Relaxed structures: amorphous As20Sb8Te42Se30

A learned potential made each cell by melting and quenching, and DFT then relaxed it at 0 K.

A cell of the glass, with its volume free (20 As, 8 Sb, 30 Se and 42 Te atoms), relaxed in r2SCAN+rVV10:
100
Lattice="14.7701 0 0 0 14.7701 0 0 0 14.7701" pbc="T T T"
Te 4.86 3.267 0.002
Se 9.582 8.727 0.046
Se 13.824 14.625 0.004
Te 9.095 4.572 0.137
Se 1.066 4.823 0.211
Se 7.456 11.898 0.29
Se 12.372 3.146 0.619
Te 6.751 6.003 0.562
Te 12.449 6.906 0.769
Te 0.758 1.65 1.078
Te 11.617 11.579 1.154
Sb 7.104 1.215 1.284
Te 3.628 7.579 1.274
As 7.569 8.498 1.278
Se 5.022 14.497 1.85
Te 2.814 3.792 2.03
Te 0.016 7.562 2.024
As 10.874 9.237 2.05
Sb 11.608 1.084 2.11
Te 4.537 10.037 2.184
As 6.569 12.709 2.413
Se 1.607 14.349 2.394
As 10.373 4.609 2.465
Se 8.41 14.193 2.752
Se 9.702 2.42 3.35
Se 8.826 6.18 3.44
Te 12.966 12.311 3.445
Te 8.661 9.853 3.663
As 6.56 4.041 3.787
Te 1.597 11.552 3.976
Te 5.175 6.195 4.256
Te 13.272 8.084 4.322
Se 14.283 1.933 4.364
Te 4.444 2.499 4.351
As 1.49 0.615 4.607
Se 1.381 4.925 4.747
Se 2.475 8.058 4.82
Se 11.047 13.212 4.902
As 10.092 7.218 5.301
As 3.528 4.521 5.842
Se 5.655 12.634 5.766
Se 7.778 3.649 5.902
Te 11.467 5.001 5.947
As 2.655 10.176 5.929
Te 10.043 11.097 5.88
Te 0.441 13.303 5.93
Sb 0.4 7.311 6.294
Te 6.269 8.956 6.308
Te 11.453 1.541 6.539
Sb 0.071 3.152 6.67
As 12.998 10.425 6.838
Te 4.14 14.405 6.863
As 6.49 0.788 7.3
Se 2.39 2.419 7.415
Te 8.33 7.301 7.355
Se 12.401 8.212 7.367
Se 0.764 9.802 7.468
Te 6.115 3.344 7.798
Te 13.743 0.683 7.905
Sb 6.453 11.339 7.912
As 10.189 4.914 8.194
Te 4.045 7.205 8.284
As 10.008 2.377 8.556
Se 3.935 11.251 8.773
Se 12.553 11.393 9.017
Sb 9.636 13.663 8.964
Te 1.714 5.943 9.243
As 10.548 10.035 9.342
Se 12.01 5.554 9.616
Te 7.01 14.526 9.691
As 3.799 13.327 10.116
Se 1.413 13.449 10.075
As 11.794 2.363 10.232
Te 0.407 8.067 10.434
Sb 4.048 8.947 10.583
Se 9.376 11.698 10.643
Se 6.543 9.554 10.675
Te 0.966 1.224 10.754
Te 4.002 1.989 10.817
Te 7.927 5.794 10.797
Te 11.364 14.616 10.939
Se 10.729 8.804 11.395
Se 0.131 3.933 11.609
Sb 10.616 5.789 11.824
Se 10.236 3.119 11.914
Se 4.765 6.77 12.181
Te 6.51 2.562 12.288
As 6.965 7.708 12.289
Te 4.201 12.338 12.669
Te 13.8 6.907 12.799
Te 13.054 9.579 12.751
As 2.106 4.181 12.892
Te 7.043 0.072 13.352
Te 2.665 1.523 13.355
As 12.239 1.41 13.646
Te 2.668 8.53 13.614
Te 1.78 12.775 13.773
Se 10.387 0.263 14.68
Te 0.649 10.22 14.687
As 6.035 9.981 14.762

A cell of the glass, with its volume free (20 As, 8 Sb, 30 Se and 42 Te atoms), relaxed in r2SCAN+rVV10:
100
Lattice="14.7369 0 0 0 14.7369 0 0 0 14.7369" pbc="T T T"
Te 9.976 14.547 0.11
Sb 8.078 3.876 0.168
Te 14.365 9.552 0.989
Se 0.057 13.348 0.975
Se 10.507 2.516 1.242
Sb 10.352 10.123 1.4
Sb 6.564 11.465 1.512
Se 0.023 5.78 1.564
Se 6.623 14.067 1.773
As 3.252 7.214 2.091
Te 2.001 12.079 2.22
Se 7.042 2.896 2.326
Te 8.633 6.655 2.397
Se 12.02 11.848 2.387
Te 3.06 2.808 2.546
Se 5.454 8.115 2.701
Sb 10.174 13.613 2.837
Se 2.813 14.495 2.889
As 9.107 1.99 3.126
Te 12.3 4.921 3.208
Se 8.438 10.623 3.15
As 14.598 8.265 3.297
Te 0.366 2.722 3.444
Te 10.945 7.552 3.474
Se 12.053 0.584 3.677
As 5.114 14.123 3.674
Se 2.183 8.532 3.792
Te 4.808 11.503 3.9
Te 4.222 4.898 4.009
Te 10.187 3.758 4.845
As 13.193 13.706 5.036
Sb 1.031 4.986 5.245
Te 7.792 5.775 5.209
Se 14.057 9.675 5.246
Te 5.523 7.577 5.257
Se 13.274 5.716 5.48
Te 0.799 11.713 5.729
Se 8.442 13.359 5.655
Te 0.315 0.698 5.978
Te 7.029 2.762 6.032
As 4.476 3.432 6.277
As 10.063 0.203 6.465
Te 3.938 0.119 6.778
Te 9.906 9.764 7.048
As 7.609 11.262 6.998
Se 11.836 13.395 7.012
Te 2.998 10.905 7.215
Se 1.449 3.414 7.307
As 6.487 0.417 7.386
Te 1.061 7.165 7.537
Se 12.456 2.425 7.692
Te 4.818 5.384 8.013
Sb 10.075 3.202 8.407
Te 11.129 6.37 8.405
Se 6.063 9.477 8.441
Se 13.148 10.305 8.437
Se 0.383 14.476 8.395
Se 9.27 0.663 8.727
As 2.264 5.166 8.784
Te 8.586 7.651 8.816
Se 7.948 12.393 9.075
As 10.926 11.032 9.168
Te 3.325 0.799 9.449
As 1.814 10.176 9.477
Te 6.025 1.38 9.76
Sb 13.659 1.478 9.796
As 14.504 11.56 10.005
Sb 14.36 7.615 10.081
As 4.739 12.362 10.261
As 6.661 10.731 10.367
Se 12.024 14.365 10.736
Se 10.206 3.567 11.007
Te 13.805 4.998 10.953
As 11.264 5.747 10.984
Se 2.128 7.49 11.059
Te 10.286 9.333 11.1
Te 7.643 5.803 11.154
Te 5.582 7.61 11.438
Se 3.042 11.075 11.368
Se 14.31 10.2 12.05
Se 0.652 14.193 12.136
Te 1.946 3.449 12.193
As 5.785 3.458 12.398
Te 5.588 13.503 12.493
Te 3.896 1.291 12.607
Te 11.895 10.967 12.768
As 13.068 14.299 12.902
Se 7.618 2.05 13.069
Te 2.398 6.221 13.248
Te 12.784 2.233 13.276
Te 5.826 8.971 13.854
Te 9.022 11.891 14.185
Te 9.289 7.435 14.278
As 1.733 14.47 14.289
Te 0.447 2.654 14.442
Te 3.596 12.334 14.448
Se 5.483 4.606 14.462
Te 11.599 5.977 14.484
As 14.121 7.175 14.499
Te 3.11 8.942 14.702

A cell of the glass, with its volume free (20 As, 8 Sb, 30 Se and 42 Te atoms), relaxed in r2SCAN+rVV10:
100
Lattice="14.7186 0 0 0 14.7186 0 0 0 14.7186" pbc="T T T"
As 14.34 13.319 0.012
Se 2.849 13.523 0.037
Se 12.891 3.489 0.182
As 5.223 9.879 0.205
Te 9.193 2.178 1.107
Te 8.177 12.084 1.12
Se 3.262 9.56 1.599
As 2.723 7.216 1.701
Se 13.685 0.078 1.796
Te 7.626 4.283 1.833
Te 14.519 11.282 1.766
Te 6.641 14.585 1.786
Te 1.202 3.813 2.054
Te 9.103 7.995 2.324
Te 10.538 11.978 2.546
Te 13.381 6.642 2.555
As 11.607 8.854 2.561
Te 4.927 2.768 2.788
Te 4.448 13.23 2.828
Te 2.372 1.536 3.013
Te 4.891 6.472 3.184
As 12.095 2.882 3.259
As 13.486 13.049 3.478
Te 0.351 8.498 3.812
Te 6.781 10.144 3.942
Te 10.293 1.055 3.957
Se 10.845 4.828 3.961
Se 13.868 2.518 4.856
Sb 8.525 3.846 4.852
Se 11.549 8.584 4.95
Te 0.971 13.685 4.876
Te 4.815 8.416 5.076
As 9.934 11.945 5.126
Te 7.358 14.684 5.109
Se 8.12 6.445 5.321
Te 4.802 3.886 5.36
Te 5.474 12.6 5.359
Te 1.855 11.139 5.503
As 12.11 10.845 5.677
As 8.683 9.866 5.819
Se 11.531 0.013 6.072
Te 1.458 7.096 6.313
Se 4.211 1.643 6.583
As 12.596 1.996 6.87
Sb 10.22 6.179 6.919
Se 9.517 3.749 7.389
Te 13.995 5.766 7.409
Se 7.569 11.118 7.556
Te 7.926 0.475 7.729
As 14.687 0.811 7.707
Se 11.426 10.2 7.902
Se 13.881 13.26 7.924
Sb 6.7 7.223 8.148
Se 3.901 10.068 8.212
As 1.887 11.431 8.155
Se 3.285 6.24 8.274
As 5.556 1.431 8.547
Sb 9.826 12.092 8.75
Te 6.61 4.452 8.94
Se 9.149 7.507 8.911
Te 4.195 13.896 8.925
Se 0.248 9.863 9.015
Sb 1.574 3.729 9.134
Se 10.734 1.575 9.922
Se 11.835 4.881 9.889
Se 0.027 1.583 9.989
As 13.662 6.476 9.962
Sb 3.313 8.272 9.983
Te 6.097 12.459 10.281
Te 12.843 13.102 10.299
Se 5.875 8.057 10.517
Se 3.402 2.777 10.695
Sb 4.679 5.085 10.939
Se 0.672 5.233 11.09
As 14.381 11.047 11.061
Te 9.329 10.685 11.207
Sb 12.498 2.78 11.391
Te 11.382 8.882 11.397
Se 1.674 12.414 11.364
Te 8.476 5.089 11.512
As 9.924 14.697 11.559
Te 7.687 1.304 12.069
Te 6.233 13.757 12.715
Se 6.37 4.323 12.809
Se 4.197 10.47 12.799
As 2.809 0.507 12.997
Se 11.382 0.467 13.427
Se 0.633 1.48 13.525
Te 0.375 8.561 13.456
Te 12.011 12.548 13.547
As 2.165 11.49 13.566
As 10.764 3.466 13.813
Te 9.863 5.885 13.827
Te 12.559 9.556 13.9
Te 3.438 6.42 14.014
As 1.86 3.498 14.197
Te 6.074 7.502 14.187
Se 3.929 2.224 14.304
Te 13.958 6.01 14.504
Te 8.789 9.231 14.611

A cell of the glass, with its volume free (20 As, 8 Sb, 30 Se and 42 Te atoms), relaxed in r2SCAN+rVV10:
100
Lattice="14.7834 0 0 0 14.7834 0 0 0 14.7834" pbc="T T T"
As 4.205 11.28 0.03
As 0.777 12.528 0.145
Sb 5.106 2.14 0.623
Se 12.691 9.697 0.635
Se 4.682 14.334 0.639
As 7.954 12.937 0.665
As 7.827 4.158 1.069
Te 6.854 8.629 1.138
Se 1.261 9.308 1.408
Se 9.527 11.341 1.631
Se 1.146 14.405 1.604
As 14.357 11.007 1.786
Se 12.089 14.239 1.823
Se 14.475 2.755 2.027
As 8.974 0.649 2.111
As 5.015 10.161 2.126
Te 10.137 3.439 2.151
Te 2.827 4.68 2.386
Se 6.357 12.011 2.964
As 4.75 13.841 3.024
Se 6.874 1.079 3.139
Sb 13.892 0.528 3.265
Te 6.465 6.912 3.341
Te 2.422 12.345 3.261
Te 3.696 7.103 3.438
Te 9.897 5.845 3.626
Se 2.822 1.475 3.792
Sb 13.552 4.381 3.878
Te 14.347 7.95 3.963
Te 10.214 14.307 4.087
Se 3.495 10.258 4.668
Se 12.102 2.45 4.812
As 7.907 2.542 4.972
Se 6.042 4.048 5.175
Te 11.289 10.288 5.161
As 1.663 1.62 5.731
Se 0.694 4.259 5.726
Te 1.169 6.928 5.756
As 5.084 0.829 5.943
Te 9.305 8.53 5.963
Se 13.76 13.062 6.018
Se 8.39 13.942 6.019
Te 7.035 10.085 6.082
Te 9.835 4.372 6.25
Sb 1.868 13.443 6.376
Se 4.648 13.325 6.552
Te 2.032 10.576 6.76
As 7.389 1.117 6.975
Sb 12.002 0.473 7.199
Se 12.506 9.777 7.36
Te 12.179 5.927 7.456
Te 3.476 1.98 7.689
As 6.127 4.136 7.651
Se 4.197 5.532 8.025
Te 8.145 5.885 7.976
As 13.634 11.819 8.047
Se 14.096 1.675 8.296
Te 7.561 11.732 8.303
Te 14.418 7.417 8.353
Sb 5.232 7.9 8.509
Te 10.179 2.477 8.598
Se 1.618 13.285 8.995
Te 11.661 13.193 9.179
Te 2.647 8.87 9.447
Sb 4.142 13.751 9.515
Te 0.784 5.192 9.571
Sb 12.329 4.056 9.766
Te 5.502 11.19 10.055
Te 8.466 14.616 10.122
As 14.146 0.307 10.305
Te 11.047 9.765 10.78
Te 7.098 3.519 10.907
Te 6.441 7.161 10.979
Se 1.198 1.755 11.106
Se 10.851 5.787 11.124
Te 2.121 6.875 11.363
Te 6.212 0.906 11.482
Te 11.829 1.218 11.543
Te 13.403 8.619 11.548
As 4.982 5.011 11.552
Se 8.989 12.738 11.754
Te 0.265 10.909 11.87
Se 3.257 13.338 12.061
As 2.173 0.476 12.95
Se 3.913 2.211 12.993
Te 14.267 3.89 13.072
Te 13.784 13.257 13.115
As 10.694 4.643 13.233
Te 9.804 9.501 13.215
Se 3.751 9.319 13.434
Te 6.543 11.437 13.648
Se 9.537 13.895 13.729
As 1.42 9.008 13.772
Se 5.135 5.532 13.963
Te 12.985 1.556 14.074
Te 8.732 6.063 14.26
Se 7.514 2.262 14.382
Te 12.75 5.657 14.542
Te 2.607 5.476 14.568
As 11.114 11.374 14.602

A cell of the glass, with its volume free (20 As, 8 Sb, 30 Se and 42 Te atoms), relaxed in r2SCAN+rVV10:
100
Lattice="14.8402 0 0 0 14.8402 0 0 0 14.8402" pbc="T T T"
Se 6.264 6.245 0.244
Te 2.477 0.669 0.315
As 12.027 6.356 0.316
Te 0.002 9.396 0.433
Te 6.433 10.247 0.872
Se 10.377 1.427 0.995
Te 12.615 13.029 1.269
Sb 4.287 8.494 1.388
Se 5.023 13.908 1.359
Te 0.532 5.153 1.564
As 8.719 14.605 1.621
Te 3.206 4.43 1.666
Te 12.523 9.507 1.821
Se 11.583 5.225 2.429
Te 2.715 10.568 2.5
As 6.909 6.085 2.584
Te 2.826 2.009 2.798
Se 10.121 12.988 2.81
Se 6.099 3.847 3.127
Te 13.956 1.327 3.337
As 4.198 12.629 3.309
As 8.379 3.06 3.412
Te 0.88 7.275 3.391
Te 9.398 8.523 3.369
Se 7.729 0.759 3.625
Se 5.183 7.451 3.601
Se 1.998 13.633 3.576
Sb 11.965 7.197 4.065
Te 11.528 1.67 4.645
Te 0.11 3.695 4.767
Te 13.386 13.23 4.843
As 10.896 14.006 4.992
Te 12.52 10.606 5.449
Te 8.387 9.707 5.653
Te 1.614 6.063 5.788
Se 4.725 10.682 5.931
Te 8.476 3.599 6.012
Se 11.429 5.476 6.019
As 2.02 13.486 6.039
Te 4.103 4.238 6.074
As 2.35 10.95 6.197
Se 4.209 14.405 6.181
Sb 7.104 7.231 6.369
As 0.981 1.946 6.514
Te 6.151 2.143 6.522
Se 7.78 13.001 6.688
Te 14.385 8.738 7.132
Sb 10.775 7.567 7.48
Se 4.932 7.944 7.743
Sb 5.437 12.519 7.733
Te 11.035 11.173 7.831
As 8.224 0.318 7.894
Se 13.829 1.969 7.91
Te 2.429 3.413 8.213
Se 8.549 6.645 8.438
Se 10.588 14.805 8.65
Te 2.31 10.842 8.843
Te 13.301 12.528 8.806
As 13.711 5.63 8.96
As 10.812 2.345 9.12
Se 0.682 7.242 9.072
Se 8.507 2.992 9.228
Te 4.994 5.784 9.152
As 14.571 10.22 9.294
Te 1.352 14.121 9.273
Te 6.76 10.023 9.415
As 4.835 0.961 9.526
Se 11.882 6.973 9.772
Te 0.227 1.768 10.121
Te 6.988 14.367 10.097
Te 9.025 11.457 10.367
Se 5.515 2.821 10.992
Se 14.038 4.653 11.172
Te 3.344 14.248 11.167
As 3.066 7.965 11.282
Se 11.271 2.129 11.529
Se 5.215 6.871 11.536
Te 9.457 9.024 11.681
Sb 8.084 2.254 11.833
As 11.665 4.516 11.854
As 11.385 12.247 12.028
Se 8.345 4.867 12.13
Te 13.979 12.878 12.062
Sb 6.121 9.906 12.309
Se 3.471 10.088 12.379
Te 2.861 3.617 12.591
Te 14.223 8.226 12.827
Se 6.244 12.526 12.915
As 4.478 1.602 13.148
Se 10.058 13.879 13.185
Te 1.737 6.773 13.262
Te 11.16 10.146 13.632
Te 0.704 2.543 14.05
Se 12.012 4.077 14.213
As 11.798 0.137 14.402
Te 6.552 2.15 14.629
Se 9.833 7.189 14.615
Te 0.19 12.652 14.649
Sb 8.454 4.85 14.683
As 4.722 11.993 14.721

A cell of the glass, with its volume free (20 As, 8 Sb, 30 Se and 42 Te atoms), relaxed in r2SCAN+rVV10:
100
Lattice="14.7936 0 0 0 14.7936 0 0 0 14.7936" pbc="T T T"
Te 5.547 4.75 0.15
Se 1.187 4.844 0.396
Se 13.461 2.075 0.539
Sb 3.262 6.491 0.459
Sb 12.247 8.931 0.756
Te 7.097 1.977 1.128
Se 9.561 8.769 1.141
Te 8.173 12.71 1.211
Te 4.713 0.595 1.51
Se 3.663 9.367 1.46
As 9.106 0.297 1.709
Sb 12.467 14.681 1.74
As 5.351 10.907 2.012
Te 11.776 11.554 2.213
Sb 10.098 5.726 2.289
Se 0.082 13.883 2.508
Se 10.244 3.12 2.573
Se 0.774 10.272 2.822
Sb 0.272 6.88 2.982
Se 12.608 7.968 3.126
Se 14.086 4.41 3.229
Te 3.718 6.76 3.241
Se 7.703 5.733 3.275
Te 3.912 12.605 3.542
Se 6.499 9.513 3.622
As 13.976 11.867 3.638
Sb 8.1 3.241 4.047
As 8.35 10.982 4.1
Se 9.08 0.223 4.18
Te 3.905 4.054 4.221
As 6.822 14.096 4.487
Sb 0.565 1.46 4.57
Te 2.395 10.731 4.846
Se 12.756 1.049 4.894
Te 11.038 6.026 5.22
Se 9.499 9.242 5.301
As 11.736 10.22 5.398
As 13.523 4.933 5.5
Se 0.161 6.842 5.662
Se 1.635 14.219 5.819
Se 7.436 12.315 5.951
Te 5.341 0.637 6.317
Te 9.908 3.814 6.434
As 13.68 12.897 6.517
Se 11.318 12.293 6.607
Te 3.812 4.797 6.865
Se 0.726 2.656 6.967
Te 6.585 8.385 7.107
Sb 12.32 1.986 7.269
Te 4.14 11.372 7.448
Te 6.492 4.755 7.49
Te 12.498 8.772 7.488
Te 9.997 0.386 7.698
Te 3.892 8.557 7.693
Te 0.008 10.793 7.897
As 1.263 0.484 7.975
Te 6.637 2.056 8.322
Se 13.717 14.453 8.446
Se 9.093 10.88 8.556
Se 2.159 12.235 8.772
As 7.641 9.133 9.421
Te 13.334 5.445 9.453
As 10.898 9.548 9.527
Se 9.452 7.539 9.581
Te 1.182 4.628 9.67
Te 3.797 1.917 9.95
Te 1.317 8.57 9.854
Te 6.821 13.492 9.924
Se 10.116 4.029 10.117
Te 10.66 0.296 10.35
Te 12.139 12.169 10.987
Te 1.102 1.699 11.128
Te 13.573 8.315 11.155
As 9.068 2.197 11.314
Te 2.529 6.489 11.268
Se 6.469 6.793 11.409
Te 5.061 10.535 11.397
As 12.049 4.232 11.507
Se 1.288 13.954 11.689
Te 5.055 0.136 11.813
As 8.34 13.587 12.097
Te 5.339 4.582 12.198
Te 9.787 11.413 12.307
Te 2.447 10.789 12.389
As 11.237 6.308 12.678
As 5.054 8.241 12.728
Te 13.724 10.61 12.727
As 12.877 1.079 13.235
Te 10.417 2.214 13.55
As 0.026 6.407 13.636
Te 6.521 12.492 13.748
As 8.701 8.118 13.771
Te 9.03 5.455 13.878
As 1.342 14.387 14.019
Te 3.28 1.527 14.083
Se 12.456 13.666 14.165
Se 12.575 5.981 14.651
Se 0.506 8.442 14.729
Se 6.511 8.52 14.667
Te 2.508 12.123 14.786
